Relaxed crystal structures

SiNCl (Pca21), relaxed in r2SCAN+rVV10:
{"group": "Pca2_1", "cell": {"a": 5.459, "b": 7.848, "c": 4.854}, "sites": [["Si", "4a", 0.0957, 0.0849, 0], ["N", "4a", 0.1263, 0.0402, 0.3456], ["Cl", "4a", 0.0069, 0.3332, 0.9377]]}

Li3HfSnN3 (P3m1), relaxed in r2SCAN+rVV10:
{"group": "P3m1", "cell": {"a": 3.241, "c": 10.44}, "sites": [["Sn", "1a", 0, 0, 0], ["N", "1b", "1/3", "2/3", 0.116], ["Li", "1c", "2/3", "1/3", 0.2072], ["Li", "1b", "1/3", "2/3", 0.3312], ["N", "1c", "2/3", "1/3", 0.4031], ["Hf", "1a", 0, 0, 0.5253], ["N", "1b", "1/3", "2/3", 0.6329], ["Li", "1c", "2/3", "1/3", 0.7319]]}

TaN2H (R3m), relaxed in r2SCAN+rVV10:
{"group": "R3m", "cell": {"a": 3.133, "c": 15.431}, "sites": [["Ta", "3a", 0, 0, 0.49], ["N", "3a", 0, 0, 0.0979], ["N", "3a", 0, 0, 0.9003], ["H", "3a", 0, 0, 0.9667]]}

WRe3ON7H4 (P3m1), relaxed in r2SCAN+rVV10:
{"group": "P3m1", "cell": {"a": 5.672, "c": 5.194}, "sites": [["W", "1a", 0, 0, 0.295], ["Re", "3d", 0.498, 0.502, 0.2914], ["O", "1c", "2/3", "1/3", 0.0554], ["N", "3d", 0.168, 0.832, 0.0593], ["N", "1c", "2/3", "1/3", 0.5195], ["N", "3d", 0.1699, 0.8301, 0.5304], ["H", "1c", "2/3", "1/3", 0.7178], ["H", "3d", 0.1752, 0.8248, 0.7353]]}

WRe3ON7H4 (Pm), no spin, relaxed in r2SCAN+rVV10:
{"group": "Pm", "cell": {"a": 9.829, "b": 2.829, "c": 5.193, "beta": 90.41}, "sites": [["Re", "1a", 0, 0, 0.3], ["W", "1b", 0.2567, 0.5, 0.2895], ["Re", "1a", 0.5041, 0, 0.2929], ["Re", "1b", 0.753, 0.5, 0.2938], ["O", "1a", 0.1659, 0, 0.0577], ["N", "1b", 0.4203, 0.5, 0.058], ["N", "1a", 0.6703, 0, 0.0587], ["N", "1b", 0.919, 0.5, 0.064], ["N", "1a", 0.1727, 0, 0.5251], ["N", "1b", 0.4211, 0.5, 0.529], ["N", "1a", 0.6704, 0, 0.5291], ["N", "1b", 0.9187, 0.5, 0.5347], ["H", "1a", 0.1695, 0, 0.7229], ["H", "1b", 0.4244, 0.5, 0.7339], ["H", "1a", 0.6712, 0, 0.7352], ["H", "1b", 0.9183, 0.5, 0.7402]]}

WRe3ON7H4 (Pm), relaxed in r2SCAN:
{"group": "Pm", "cell": {"a": 9.85, "b": 2.834, "c": 5.236, "beta": 90.28}, "sites": [["Re", "1a", 0, 0, 0.3], ["W", "1b", 0.2569, 0.5, 0.2893], ["Re", "1a", 0.5042, 0, 0.2935], ["Re", "1b", 0.753, 0.5, 0.294], ["O", "1a", 0.1664, 0, 0.0597], ["N", "1b", 0.4208, 0.5, 0.0606], ["N", "1a", 0.6707, 0, 0.0612], ["N", "1b", 0.9193, 0.5, 0.0663], ["N", "1a", 0.1725, 0, 0.5229], ["N", "1b", 0.4208, 0.5, 0.5273], ["N", "1a", 0.6703, 0, 0.5273], ["N", "1b", 0.9185, 0.5, 0.5327], ["H", "1a", 0.1693, 0, 0.7186], ["H", "1b", 0.4241, 0.5, 0.729], ["H", "1a", 0.6711, 0, 0.7301], ["H", "1b", 0.9181, 0.5, 0.735]]}

WRe3ON7H4 (Pm), relaxed in r2SCAN+rVV10:
{"group": "Pm", "cell": {"a": 9.829, "b": 2.829, "c": 5.194, "beta": 90.39}, "sites": [["Re", "1a", 0, 0, 0.3], ["W", "1b", 0.2568, 0.5, 0.2895], ["Re", "1a", 0.5041, 0, 0.2929], ["Re", "1b", 0.753, 0.5, 0.2938], ["O", "1a", 0.1659, 0, 0.0577], ["N", "1b", 0.4204, 0.5, 0.058], ["N", "1a", 0.6704, 0, 0.0587], ["N", "1b", 0.919, 0.5, 0.0641], ["N", "1a", 0.1726, 0, 0.5251], ["N", "1b", 0.4211, 0.5, 0.529], ["N", "1a", 0.6704, 0, 0.5291], ["N", "1b", 0.9187, 0.5, 0.5347], ["H", "1a", 0.1694, 0, 0.7229], ["H", "1b", 0.4244, 0.5, 0.7338], ["H", "1a", 0.6712, 0, 0.7351], ["H", "1b", 0.9182, 0.5, 0.7401]]}

WRe3ON7H4 (Pmc21), relaxed in r2SCAN+rVV10:
{"group": "Pmc2_1", "cell": {"a": 2.829, "b": 9.823, "c": 10.43}, "sites": [["Re", "2a", 0, 0.8283, 0.1495], ["W", "2b", 0.5, 0.0848, 0.1514], ["Re", "2a", 0, 0.3325, 0.15], ["Re", "2b", 0.5, 0.5814, 0.1499], ["O", "2a", 0, 0.998, 0.0343], ["N", "2b", 0.5, 0.2498, 0.0319], ["N", "2a", 0, 0.4991, 0.034], ["N", "2b", 0.5, 0.7469, 0.0314], ["N", "2a", 0, -0.0027, 0.2669], ["N", "2b", 0.5, 0.2487, 0.267], ["N", "2a", 0, 0.4984, 0.2679], ["N", "2b", 0.5, 0.7469, 0.2664], ["H", "2a", 0, 0.9929, 0.3651], ["H", "2b", 0.5, 0.2544, 0.9306], ["H", "2a", 0, 0.5, 0.3694], ["H", "2b", 0.5, 0.7474, 0.9289]]}
